Relaxed structures from a DFT study of the intrinsic stacking fault on (111) in a random zinc-blende Ga0.5Al0.5P alloy

They can include metastable forms and reference structures, such as a clean host or a free molecule. Learned potentials proposed many of the starting structures, and made any amorphous part.

The alloy (36 Al, 36 Ga and 72 P atoms), relaxed in r2SCAN:
144
Lattice="11.5957 -6.6948 0 0 13.3896 0 1.9326 1.1158 18.9644" pbc="T T T"
Ga 7.732 -2.23 0.384
Ga 11.596 -2.234 0.387
Ga 1.933 1.121 0.385
Ga 5.799 1.115 0.386
Al 9.66 1.111 0.388
Ga 3.864 4.458 0.386
Al 7.733 4.462 0.386
Al 11.594 4.466 0.392
Al 1.934 7.805 0.39
Al 5.804 7.812 0.385
Ga 9.662 7.815 0.387
Al 3.869 11.163 0.388
P 7.733 -2.232 2.75
P 11.593 -2.232 2.753
P 1.931 1.117 2.752
P 5.8 1.118 2.752
P 9.66 1.114 2.755
P 3.866 4.462 2.753
P 7.73 4.46 2.754
P 11.593 4.462 2.759
P 1.932 7.812 2.757
P 5.802 7.812 2.754
P 9.661 7.811 2.754
P 3.866 11.159 2.755
Al 11.594 -4.465 3.549
Ga 5.804 -1.114 3.542
Ga 9.661 -1.115 3.545
Al 3.862 2.23 3.547
Ga 7.732 2.229 3.55
Ga 1.93 5.578 3.544
Ga 7.734 8.928 3.547
Al 11.591 2.229 3.553
Al 5.801 5.579 3.55
Ga 9.658 5.58 3.55
Al 3.869 8.925 3.553
Al 1.93 12.277 3.55
P 11.595 -4.465 5.925
P 5.797 -1.117 5.919
P 9.664 -1.111 5.92
P 3.858 2.229 5.924
P 7.732 2.232 5.924
P 11.595 2.234 5.928
P 1.934 5.581 5.922
P 5.803 5.573 5.925
P 9.664 5.578 5.926
P 3.864 8.924 5.927
P 7.735 8.926 5.923
P 1.927 12.276 5.927
Al 7.732 -2.23 6.713
Al 11.597 -2.228 6.715
Ga 1.928 1.112 6.731
Al 5.795 1.115 6.716
Ga 9.664 1.12 6.719
Al 3.866 4.462 6.718
Ga 7.737 4.461 6.722
Ga 11.594 4.465 6.724
Ga 1.928 7.809 6.724
Al 5.803 7.806 6.718
Ga 9.664 7.807 6.721
Al 3.862 11.16 6.718
P 7.727 -2.232 9.092
P 11.6 -2.228 9.093
P 1.935 1.116 9.103
P 5.793 1.113 9.094
P 9.659 1.118 9.094
P 3.865 4.463 9.096
P 7.728 4.463 9.096
P 11.6 4.467 9.097
P 1.936 7.807 9.097
P 5.802 7.808 9.096
P 9.662 7.814 9.095
P 3.866 11.161 9.096
Al 11.596 -4.46 9.882
Ga 5.796 -1.115 9.891
Al 9.662 -1.115 9.881
Ga 3.866 2.233 9.89
Al 7.723 2.231 9.882
Al 11.597 2.23 9.879
Ga 1.936 5.579 9.891
Ga 5.797 5.577 9.888
Al 9.663 5.581 9.88
Al 3.869 8.927 9.883
Ga 7.729 8.927 9.887
Ga 1.936 12.276 9.89
P 9.663 -1.112 12.249
P 9.666 5.574 12.249
P 11.597 -4.465 12.251
P 5.801 -1.114 12.254
P 3.866 2.235 12.255
P 7.731 2.233 12.251
P 11.593 2.232 12.25
P 1.928 5.583 12.254
P 5.8 5.578 12.253
P 3.865 8.928 12.251
P 7.733 8.924 12.254
P 1.933 12.274 12.254
Al 9.665 -3.345 13.04
Al 3.868 0.003 13.039
Ga 7.734 0.004 13.041
Ga 11.59 0.004 13.043
Ga 5.801 3.348 13.041
Ga 9.662 3.343 13.044
Al 1.931 3.351 13.041
Al 3.863 6.694 13.039
Al 7.737 6.689 13.041
Ga 11.594 6.691 13.04
Ga 1.927 10.041 13.037
Al 5.8 10.043 13.04
P 9.664 -3.349 15.408
P 3.863 0.003 15.409
P 7.729 -0.001 15.406
P 11.591 -0.002 15.408
P 5.796 3.349 15.407
P 9.659 3.343 15.408
P 1.93 3.352 15.41
P 3.866 6.693 15.407
P 7.732 6.692 15.409
P 11.594 6.695 15.406
P 1.931 10.04 15.405
P 5.802 10.041 15.409
Ga 7.738 -2.229 16.196
Ga 11.591 -2.23 16.2
Al 1.929 1.122 16.198
Al 5.799 1.119 16.196
Ga 9.658 1.111 16.192
Ga 3.865 4.463 16.199
Ga 7.728 4.46 16.196
Al 11.592 4.462 16.191
Al 1.93 7.805 16.194
Al 5.801 7.807 16.199
Ga 9.664 7.811 16.196
Al 3.867 11.158 16.195
P 7.733 -2.229 18.562
P 11.597 -2.229 18.565
P 1.932 1.12 18.565
P 5.798 1.121 18.563
P 9.661 1.114 18.559
P 3.865 4.464 18.563
P 7.731 4.462 18.563
P 11.597 4.461 18.561
P 1.931 7.808 18.563
P 5.802 7.808 18.566
P 9.668 7.81 18.562
P 3.866 11.158 18.566

The alloy (36 Al, 36 Ga and 72 P atoms), relaxed in r2SCAN:
144
Lattice="11.5957 -6.6948 0 0 13.3896 0 -1.9326 1.1158 18.9642" pbc="T T T"
Ga 9.661 -5.574 0.387
Al 3.868 -2.227 0.388
Ga 7.731 -2.23 0.386
Ga 1.931 1.121 0.385
Ga 5.797 1.115 0.386
Al 9.658 1.111 0.388
Ga -0.001 4.461 0.387
Ga 3.862 4.458 0.386
Al 7.732 4.462 0.388
Al 1.932 7.805 0.39
Al 5.803 7.812 0.386
Al -0.003 11.161 0.39
P 9.661 -5.578 2.753
P 3.869 -2.232 2.755
P 7.734 -2.233 2.752
P 1.932 1.118 2.752
P 5.801 1.117 2.753
P 9.66 1.114 2.755
P -0.002 4.463 2.752
P 3.868 4.462 2.752
P 7.729 4.459 2.756
P 1.934 7.811 2.757
P 5.804 7.811 2.755
P -0.003 11.157 2.757
Ga 7.734 -4.463 3.549
Al 1.933 -1.114 3.547
Ga 5.805 -1.113 3.544
Ga 9.662 -1.114 3.545
Al -0.003 2.232 3.549
Al 3.866 2.232 3.546
Ga 1.933 5.576 3.545
Ga 9.657 5.582 3.549
Ga 7.731 2.227 3.551
Al 5.8 5.58 3.551
Al -0.005 8.923 3.554
Al 3.872 8.925 3.552
P 7.731 -4.463 5.924
P 1.931 -1.115 5.924
P 5.799 -1.111 5.92
P 9.665 -1.113 5.921
P -0.007 2.229 5.925
P 3.866 2.234 5.923
P 7.731 2.233 5.925
P 1.938 5.573 5.922
P 5.798 5.577 5.927
P 9.657 5.579 5.924
P -0.003 8.924 5.928
P 3.873 8.924 5.927
Al 3.867 -2.23 6.716
Al 7.733 -2.226 6.714
Al 1.93 1.117 6.721
Ga 5.8 1.121 6.718
Ga 9.658 1.115 6.723
Al 0.001 4.463 6.716
Ga 3.869 4.463 6.725
Ga 7.729 4.464 6.721
Al 1.937 7.805 6.717
Ga 5.804 7.806 6.725
Ga 9.657 7.806 6.724
Al -0.005 11.159 6.719
P 9.665 -5.58 9.098
P 7.735 -2.228 9.092
P 1.927 1.114 9.097
P 5.794 1.118 9.094
P 9.665 1.112 9.096
P 0 4.464 9.095
P 3.861 4.464 9.098
P 7.736 4.465 9.095
P 1.935 7.806 9.095
P 5.798 7.814 9.097
P -0.001 11.161 9.096
P 3.862 11.158 9.094
Al 7.732 -4.46 9.882
Ga 1.93 -1.115 9.891
Al 5.798 -1.114 9.881
Ga 9.666 -1.116 9.89
Ga -0.001 2.234 9.889
Al 3.858 2.231 9.882
Al 7.731 2.23 9.88
Ga 1.93 5.577 9.891
Al 5.799 5.58 9.88
Ga 9.665 5.582 9.89
Al 0.003 8.927 9.882
Ga 3.863 8.926 9.886
P 5.797 -1.112 12.249
P 5.8 5.573 12.249
P 1.935 -1.114 12.254
P 9.657 -1.112 12.254
P -0.001 2.235 12.254
P 3.865 2.233 12.252
P 7.726 2.232 12.251
P 1.934 5.578 12.254
P 9.662 5.579 12.253
P -0.002 8.928 12.251
P 3.866 8.924 12.253
P 7.731 8.924 12.251
Al 5.799 -3.346 13.04
Al 9.661 -3.343 13.041
Al 0.002 0.003 13.039
Ga 3.868 0.004 13.041
Ga 7.725 0.004 13.043
Ga 1.935 3.348 13.041
Ga 5.796 3.344 13.045
Ga 9.657 3.347 13.037
Al -0.003 6.694 13.039
Al 3.871 6.689 13.041
Ga 7.729 6.691 13.04
Al 1.934 10.043 13.04
P 5.801 -3.349 15.408
P 9.663 -3.342 15.41
P 0 0.003 15.408
P 3.866 -0.001 15.406
P 7.728 -0.002 15.408
P 1.933 3.349 15.407
P 5.795 3.343 15.409
P 9.664 3.346 15.405
P 0.002 6.693 15.407
P 3.87 6.692 15.409
P 7.731 6.695 15.406
P 1.939 10.041 15.409
Al 9.661 -5.572 16.197
Ga 3.875 -2.229 16.196
Ga 7.727 -2.23 16.2
Al 1.935 1.119 16.196
Ga 5.795 1.11 16.192
Al 9.662 1.111 16.194
Ga 0.001 4.463 16.199
Ga 3.864 4.46 16.196
Al 7.728 4.462 16.191
Al 1.937 7.807 16.199
Ga 5.8 7.811 16.196
Al 0.003 11.158 16.195
P 9.66 -5.574 18.565
P 3.867 -2.229 18.562
P 7.73 -2.229 18.565
P 1.931 1.121 18.563
P 5.794 1.114 18.559
P 9.66 1.113 18.563
P -0.002 4.464 18.563
P 3.864 4.461 18.564
P 7.729 4.461 18.561
P 1.935 7.808 18.566
P 5.8 7.81 18.562
P -0.001 11.158 18.565

The alloy (36 Al, 36 Ga and 72 P atoms), relaxed in r2SCAN:
144
Lattice="11.5957 -6.6948 0 0 13.3896 0 0 -2.2316 18.964" pbc="T T T"
Ga 9.662 -5.576 0.388
Al 3.869 -2.228 0.389
Ga 7.732 -2.231 0.386
Ga 1.932 1.12 0.385
Ga 5.798 1.113 0.386
Al 9.659 1.109 0.389
Ga -0.001 4.46 0.387
Ga 3.863 4.457 0.386
Al 7.733 4.46 0.387
Al 11.594 4.465 0.391
Al 1.933 7.804 0.39
Al 5.804 7.811 0.385
P 9.661 -5.578 2.753
P 3.868 -2.229 2.756
P 7.734 -2.23 2.752
P 11.592 -2.23 2.753
P 1.931 1.118 2.753
P 5.801 1.117 2.752
P 9.66 1.113 2.757
P 3.866 4.463 2.753
P 7.73 4.46 2.755
P 11.594 4.463 2.757
P 1.931 7.812 2.757
P 5.803 7.812 2.753
Ga 7.733 -4.458 3.546
Al 11.594 -4.46 3.547
Ga 5.807 -1.112 3.546
Ga 9.661 -1.116 3.548
Al 3.866 2.231 3.547
Ga 1.929 5.577 3.545
Ga 9.659 5.579 3.55
Al 1.931 -1.114 3.55
Ga 7.731 2.228 3.551
Al 11.59 2.23 3.554
Al 5.801 5.58 3.551
Al 3.87 8.927 3.55
P 7.731 -4.458 5.921
P 1.926 -1.115 5.927
P 5.801 -1.113 5.922
P 9.664 -1.112 5.923
P 0.001 2.236 5.924
P 3.87 2.225 5.924
P 7.732 2.228 5.926
P 11.59 2.232 5.929
P 1.932 5.577 5.922
P 5.802 5.577 5.926
P 9.662 5.579 5.925
P 3.865 8.925 5.925
Al 9.664 -5.574 6.716
Al 3.863 -2.231 6.717
Ga 7.733 -2.225 6.715
Ga 11.593 -2.228 6.721
Al 1.932 1.117 6.721
Ga 5.804 1.114 6.722
Ga 9.661 1.116 6.723
Al 3.869 4.457 6.717
Ga 7.734 4.457 6.721
Ga 11.589 4.46 6.727
Al 1.928 7.811 6.719
Al 5.8 7.811 6.718
P 9.666 -5.576 9.093
P 3.861 -2.233 9.094
P 7.727 -2.229 9.092
P 1.933 1.115 9.098
P 5.795 1.116 9.096
P 9.667 1.117 9.096
P 0.003 4.461 9.096
P 3.867 4.46 9.095
P 7.73 4.465 9.095
P 1.933 7.811 9.096
P 5.795 7.81 9.096
P 0.002 11.158 9.1
Al 7.73 -4.461 9.881
Ga 1.933 -1.115 9.89
Al 5.791 -1.117 9.882
Al 9.663 -1.118 9.88
Ga 0.003 2.232 9.889
Ga 3.864 2.229 9.89
Al 7.731 2.232 9.88
Al 1.935 5.579 9.885
Ga 5.796 5.578 9.885
Al 9.664 5.581 9.882
Ga 0.003 8.928 9.888
Ga 3.864 8.927 9.89
P 7.73 -4.46 12.25
P 7.733 2.225 12.249
P 11.59 -4.46 12.253
P 1.932 -1.113 12.255
P 5.799 -1.115 12.251
P 9.659 -1.117 12.251
P 3.867 2.23 12.253
P 1.931 5.579 12.252
P 5.8 5.575 12.253
P 9.664 5.576 12.251
P -0.001 8.925 12.252
P 3.868 8.927 12.254
Al 11.593 -6.691 13.04
Ga 5.801 -3.344 13.041
Ga 9.658 -3.344 13.044
Ga 3.868 0 13.04
Ga 7.729 -0.004 13.045
Ga 11.589 -0.001 13.037
Al 1.93 3.345 13.039
Al 5.804 3.341 13.041
Ga 9.662 3.343 13.04
Al 3.867 6.695 13.04
Al 7.732 6.696 13.04
Al 1.935 10.044 13.038
P 11.595 -6.688 15.409
P 5.797 -3.346 15.406
P 9.66 -3.347 15.409
P 3.864 0.004 15.407
P 7.727 -0.003 15.409
P 1.934 3.347 15.407
P 5.801 3.346 15.409
P 9.663 3.349 15.406
P 0 6.695 15.405
P 3.871 6.696 15.409
P 7.732 6.695 15.408
P 1.931 10.047 15.408
Ga 9.659 -5.577 16.2
Al 3.867 -2.227 16.196
Ga 7.726 -2.236 16.192
Al 11.594 -2.235 16.194
Ga 1.933 1.117 16.199
Ga 5.796 1.114 16.196
Al 9.66 1.116 16.192
Al 3.869 4.461 16.199
Ga 7.732 4.465 16.196
Al 11.593 4.471 16.197
Al 1.935 7.812 16.195
Ga 5.807 7.814 16.196
P 9.663 -5.578 18.565
P 3.865 -2.229 18.563
P 7.728 -2.235 18.559
P 11.593 -2.236 18.563
P 1.931 1.115 18.563
P 5.797 1.112 18.563
P 9.663 1.111 18.561
P 3.868 4.459 18.565
P 7.734 4.461 18.562
P 11.594 4.466 18.564
P 1.933 7.809 18.565
P 5.8 7.812 18.562

The alloy (36 Al, 36 Ga and 72 P atoms), relaxed in r2SCAN:
144
Lattice="11.5957 -6.6948 0 0 13.3896 0 -1.9326 1.1158 18.9642" pbc="T T T"
Ga 9.663 -5.576 0.388
Al 3.87 -2.227 0.391
Ga 7.733 -2.232 0.388
Ga 1.933 1.121 0.386
Ga 5.799 1.115 0.388
Al 9.659 1.11 0.39
Ga 0 4.459 0.391
Ga 3.864 4.458 0.387
Al 7.733 4.461 0.389
Al 1.933 7.804 0.391
Al 5.804 7.811 0.386
Al -0.001 11.161 0.393
P 9.66 -5.578 2.754
P 3.867 -2.229 2.759
P 7.733 -2.232 2.754
P 1.932 1.118 2.754
P 5.8 1.118 2.754
P 9.658 1.114 2.757
P -0.004 4.463 2.756
P 3.865 4.465 2.755
P 7.729 4.461 2.757
P 1.931 7.812 2.758
P 5.801 7.813 2.755
P -0.003 11.158 2.76
Ga 7.733 -4.461 3.543
Al 1.93 -1.112 3.546
Ga 5.806 -1.112 3.542
Ga 9.66 -1.114 3.544
Al -0.002 2.23 3.543
Al 3.865 2.234 3.541
Ga 7.73 2.229 3.547
Ga 1.928 5.578 3.542
Al 5.8 5.581 3.546
Ga 9.658 5.581 3.547
Al -0.007 8.923 3.55
Al 3.868 8.927 3.546
P 7.734 -4.466 5.909
P 1.931 -1.113 5.914
P 5.803 -1.114 5.909
P 9.664 -1.118 5.91
P 0.001 2.228 5.912
P 3.867 2.235 5.91
P 7.732 2.231 5.911
P 1.93 5.578 5.91
P 5.798 5.578 5.913
P 9.664 5.577 5.912
P -0.002 8.926 5.915
P 3.865 8.928 5.913
Al 9.666 -3.351 6.707
Al 5.802 -3.349 6.703
Al 3.867 0.003 6.706
Ga 7.737 0.002 6.701
Al 1.931 3.348 6.708
Ga 5.803 3.347 6.704
Ga 9.66 3.348 6.705
Ga -0.004 6.693 6.704
Al 3.862 6.696 6.708
Ga 7.734 6.691 6.703
Al 1.931 10.044 6.71
Ga -0.004 13.387 6.712
P 9.665 -3.347 9.082
P -0.001 0.002 9.086
P 3.863 0.001 9.082
P 7.734 -0.002 9.078
P 1.93 3.35 9.084
P 5.795 3.344 9.079
P 9.664 3.351 9.08
P -0.001 6.696 9.081
P 3.86 6.695 9.084
P 7.734 6.694 9.079
P 1.935 10.046 9.085
P 5.799 10.038 9.08
Al 7.734 -4.466 9.877
Ga 1.932 -1.113 9.882
Al 5.798 -1.118 9.874
Ga 9.666 -1.116 9.877
Ga 0.001 2.234 9.882
Al 3.861 2.232 9.878
Al 7.732 2.232 9.872
Ga 1.926 5.578 9.881
Al 5.799 5.577 9.872
Ga 9.663 5.58 9.879
Al 0 8.93 9.875
Ga 3.864 8.927 9.881
P 1.938 -1.111 12.255
P 5.799 -1.112 12.251
P 9.654 -1.112 12.251
P 0.003 2.237 12.256
P 3.866 2.234 12.256
P 7.726 2.231 12.253
P 1.93 5.578 12.254
P 5.803 5.57 12.25
P 9.663 5.577 12.253
P -0.005 8.931 12.252
P 3.866 8.924 12.255
P 7.732 8.918 12.253
Al 5.801 -3.347 13.039
Al 9.661 -3.344 13.038
Al 0.003 0.003 13.037
Ga 3.871 0.005 13.048
Ga 7.725 0.004 13.049
Ga 1.936 3.349 13.047
Ga 9.654 3.347 13.044
Al -0.006 6.695 13.037
Al 3.871 6.687 13.037
Ga 7.729 6.687 13.046
Al 1.933 10.045 13.038
Ga 5.797 3.342 13.052
P 5.799 -3.349 15.407
P 9.662 -3.341 15.408
P -0.001 0.004 15.408
P 3.865 -0.001 15.411
P 7.727 -0.002 15.413
P 5.794 3.343 15.414
P 9.663 3.347 15.41
P 1.931 3.352 15.411
P 0 6.694 15.406
P 3.867 6.692 15.407
P 7.73 6.696 15.411
P 1.937 10.043 15.408
Al 9.661 -5.571 16.198
Ga 3.874 -2.23 16.198
Ga 7.727 -2.232 16.202
Al 1.933 1.12 16.198
Ga 5.794 1.11 16.196
Al 9.661 1.111 16.197
Ga -0.001 4.465 16.201
Ga 3.863 4.462 16.199
Al 7.727 4.462 16.195
Al 1.936 7.808 16.198
Ga 5.798 7.811 16.196
Al 0.003 11.16 16.197
P 9.663 -5.576 18.565
P 3.869 -2.23 18.564
P 7.732 -2.231 18.567
P 1.933 1.12 18.565
P 5.796 1.112 18.563
P 9.661 1.111 18.565
P -0.001 4.464 18.565
P 3.865 4.461 18.566
P 7.732 4.46 18.564
P 1.936 7.808 18.565
P 5.802 7.809 18.562
P 0.002 11.158 18.567

The alloy (36 Al, 36 Ga and 72 P atoms), relaxed in r2SCAN:
144
Lattice="11.5957 -6.6948 0 0 13.3896 0 0 -2.2316 18.9643" pbc="T T T"
Ga 9.662 -5.575 0.387
Al 3.869 -2.226 0.391
Ga 7.732 -2.231 0.388
Ga 1.932 1.122 0.387
Ga 5.799 1.116 0.388
Al 9.659 1.111 0.39
Ga -0.001 4.461 0.39
Ga 3.863 4.46 0.388
Al 7.733 4.463 0.388
Al 11.594 4.467 0.393
Al 1.932 7.806 0.391
Al 5.803 7.812 0.387
P 9.661 -5.579 2.753
P 3.868 -2.231 2.759
P 7.734 -2.233 2.755
P 11.592 -2.233 2.756
P 1.933 1.117 2.754
P 5.801 1.116 2.754
P 9.659 1.112 2.757
P 3.866 4.464 2.755
P 7.73 4.459 2.757
P 11.594 4.462 2.76
P 1.931 7.81 2.758
P 5.802 7.811 2.755
Ga 7.733 -4.462 3.543
Al 11.594 -4.466 3.542
Al 1.931 -1.114 3.546
Ga 5.806 -1.114 3.542
Ga 9.661 -1.115 3.544
Al 3.867 2.233 3.542
Ga 7.731 2.228 3.547
Al 11.59 2.227 3.55
Ga 1.928 5.577 3.542
Al 5.801 5.579 3.546
Ga 9.659 5.581 3.546
Al 3.869 8.926 3.547
P 7.732 -4.464 5.909
P 1.932 -1.113 5.914
P 5.8 -1.114 5.909
P 9.663 -1.118 5.91
P 0.001 2.23 5.91
P 3.869 2.236 5.911
P 7.73 2.233 5.911
P 11.593 2.233 5.915
P 1.93 5.579 5.911
P 5.797 5.578 5.913
P 9.663 5.579 5.911
P 3.863 8.929 5.914
Ga 11.593 -6.695 6.708
Al 9.665 -3.352 6.706
Al 5.799 -3.348 6.704
Al 3.867 0.006 6.707
Ga 7.734 0.003 6.698
Ga 11.591 0.003 6.704
Al 1.933 3.347 6.707
Ga 5.802 3.349 6.708
Ga 9.661 3.347 6.703
Al 3.865 6.696 6.708
Ga 7.731 6.691 6.702
Al 1.929 10.045 6.713
P 9.666 -3.352 9.082
P 5.795 -3.347 9.081
P 0.001 0 9.082
P 3.864 0.003 9.084
P 7.728 -0.004 9.076
P 1.934 3.349 9.083
P 5.797 3.347 9.082
P 9.666 3.346 9.078
P 0.001 6.697 9.081
P 3.865 6.698 9.084
P 7.73 6.691 9.078
P 1.932 10.045 9.088
Al 7.728 -4.465 9.874
Ga 1.933 -1.111 9.882
Al 5.794 -1.116 9.877
Al 9.664 -1.116 9.873
Ga 0.005 2.229 9.88
Ga 3.864 2.232 9.881
Al 7.734 2.227 9.872
Al 1.933 5.582 9.879
Ga 5.797 5.579 9.875
Al 9.664 5.575 9.873
Ga 0 8.927 9.88
Ga 3.864 8.928 9.885
P 7.736 2.221 12.25
P 7.73 -4.462 12.252
P 11.588 -4.461 12.253
P 1.935 -1.109 12.256
P 5.799 -1.115 12.256
P 9.659 -1.117 12.254
P 3.866 2.23 12.253
P 1.928 5.584 12.255
P 5.799 5.575 12.251
P 9.665 5.571 12.25
P -0.001 8.925 12.254
P 3.872 8.931 12.256
Al 11.593 -6.692 13.04
Ga 5.804 -3.343 13.049
Ga 9.657 -3.345 13.048
Ga 3.87 0.002 13.047
Ga 11.586 0 13.045
Al 1.928 3.347 13.037
Al 5.805 3.34 13.037
Ga 9.662 3.34 13.046
Al 3.867 6.697 13.039
Al 7.732 6.693 13.038
Al 1.935 10.046 13.036
Ga 7.73 -0.006 13.053
P 11.594 -6.69 15.409
P 9.659 -3.35 15.412
P 5.798 -3.349 15.411
P 3.864 0.003 15.411
P 7.727 -0.005 15.415
P 1.933 3.346 15.406
P 5.801 3.345 15.407
P 9.663 3.348 15.41
P 0 6.693 15.411
P 3.871 6.694 15.408
P 7.732 6.692 15.407
P 1.932 10.045 15.407
Ga 9.659 -5.579 16.201
Al 3.866 -2.228 16.198
Ga 7.727 -2.237 16.197
Al 11.594 -2.237 16.197
Ga 1.931 1.117 16.2
Ga 5.796 1.115 16.199
Al 9.66 1.114 16.196
Al 3.869 4.459 16.198
Ga 7.731 4.463 16.197
Al 11.594 4.47 16.198
Al 1.937 7.812 16.197
Ga 5.807 7.811 16.198
P 9.663 -5.576 18.566
P 3.865 -2.226 18.565
P 7.727 -2.233 18.563
P 11.593 -2.234 18.565
P 1.931 1.118 18.565
P 5.797 1.116 18.566
P 9.663 1.114 18.564
P 3.868 4.462 18.565
P 7.733 4.463 18.562
P 1.934 7.812 18.567
P 5.8 7.814 18.564
P -0.001 11.163 18.565

The alloy (36 Al, 36 Ga and 72 P atoms), relaxed in r2SCAN:
144
Lattice="11.5957 -6.6948 0 0 13.3896 0 1.9326 1.1158 18.9643" pbc="T T T"
Ga 7.731 -2.232 0.389
Ga 11.594 -2.235 0.389
Ga 1.931 1.121 0.387
Ga 5.798 1.115 0.388
Al 9.658 1.11 0.39
Ga 3.862 4.458 0.388
Al 7.732 4.461 0.388
Al 11.593 4.466 0.393
Al 1.931 7.804 0.39
Al 5.803 7.811 0.387
Ga 9.661 7.813 0.387
Al 3.868 11.162 0.391
P 7.735 -2.232 2.755
P 11.593 -2.231 2.755
P 1.934 1.118 2.754
P 5.801 1.117 2.754
P 9.66 1.114 2.757
P 3.867 4.465 2.755
P 7.731 4.46 2.757
P 11.595 4.464 2.76
P 1.933 7.812 2.758
P 5.803 7.812 2.755
P 9.662 7.812 2.753
P 3.869 11.161 2.759
Al 11.595 -4.464 3.542
Ga 5.807 -1.113 3.543
Ga 9.662 -1.114 3.544
Al 3.867 2.234 3.542
Ga 7.731 2.229 3.547
Al 11.59 2.229 3.549
Ga 1.929 5.579 3.541
Al 5.802 5.58 3.547
Ga 9.659 5.581 3.546
Al 3.87 8.927 3.547
Ga 7.734 8.928 3.542
Al 1.932 12.277 3.546
P 11.597 -4.465 5.91
P 5.8 -1.115 5.91
P 9.662 -1.118 5.91
P 3.868 2.234 5.911
P 7.727 2.231 5.911
P 11.593 2.232 5.914
P 1.93 5.579 5.909
P 5.797 5.577 5.913
P 9.661 5.578 5.911
P 3.864 8.928 5.914
P 7.732 8.923 5.909
P 1.933 12.276 5.914
Al 9.663 -3.352 6.705
Al 3.868 0.004 6.709
Ga 7.732 0.002 6.701
Ga 11.592 0 6.702
Al 1.934 3.348 6.707
Ga 5.801 3.348 6.709
Ga 9.658 3.346 6.7
Al 3.863 6.693 6.708
Ga 7.73 6.692 6.705
Ga 11.592 6.691 6.706
Al 1.929 10.045 6.712
Al 5.803 10.042 6.705
P 9.662 -3.354 9.081
P 3.868 0.003 9.086
P 7.728 0 9.078
P 11.597 -0.003 9.079
P 1.935 3.349 9.082
P 5.796 3.349 9.083
P 9.659 3.344 9.076
P 3.863 6.696 9.084
P 7.728 6.694 9.08
P 11.599 6.694 9.081
P 1.935 10.047 9.086
P 5.801 10.045 9.082
Al 11.599 -4.465 9.876
Ga 5.8 -1.114 9.882
Al 9.661 -1.119 9.872
Ga 3.868 2.236 9.882
Al 7.727 2.23 9.874
Al 11.596 2.232 9.873
Ga 1.933 5.579 9.881
Ga 5.794 5.577 9.877
Al 9.665 5.575 9.872
Al 3.867 8.93 9.88
Ga 7.727 8.924 9.879
Ga 1.935 12.278 9.884
P 9.668 5.569 12.25
P 11.598 -4.471 12.253
P 5.806 -1.111 12.254
P 9.663 -1.113 12.25
P 3.869 2.239 12.256
P 7.731 2.232 12.254
P 11.591 2.231 12.253
P 1.923 5.583 12.254
P 5.798 5.577 12.251
P 3.862 8.932 12.255
P 7.731 8.922 12.254
P 1.933 12.274 12.257
Al 9.665 -3.348 13.037
Al 3.87 0.005 13.037
Ga 7.736 0.005 13.049
Ga 11.589 0.004 13.049
Ga 5.803 3.35 13.047
Al 1.931 3.351 13.039
Al 3.861 6.694 13.036
Al 7.737 6.686 13.038
Ga 11.594 6.687 13.047
Ga 1.924 10.042 13.044
Al 5.8 10.045 13.04
Ga 9.661 3.342 13.052
P 9.665 -3.349 15.407
P 3.866 0.004 15.407
P 7.731 0 15.412
P 11.592 -0.002 15.413
P 9.659 3.343 15.414
P 1.932 3.353 15.408
P 5.798 3.352 15.412
P 3.867 6.694 15.405
P 7.733 6.692 15.407
P 11.596 6.696 15.411
P 1.933 10.042 15.41
P 5.804 10.043 15.409
Ga 7.74 -2.23 16.199
Ga 11.592 -2.232 16.202
Al 1.931 1.123 16.198
Al 5.799 1.12 16.199
Ga 9.66 1.111 16.197
Ga 3.864 4.465 16.2
Ga 7.729 4.462 16.2
Al 11.593 4.462 16.195
Al 1.932 7.805 16.196
Al 5.801 7.807 16.198
Ga 9.663 7.811 16.196
Al 3.869 11.16 16.197
P 7.732 -2.23 18.565
P 11.594 -2.231 18.566
P 1.931 1.119 18.565
P 5.796 1.12 18.566
P 9.659 1.112 18.563
P 3.863 4.464 18.565
P 7.728 4.461 18.566
P 11.595 4.459 18.564
P 1.929 7.806 18.564
P 5.799 7.808 18.565
P 9.665 7.809 18.562
P 3.865 11.158 18.567
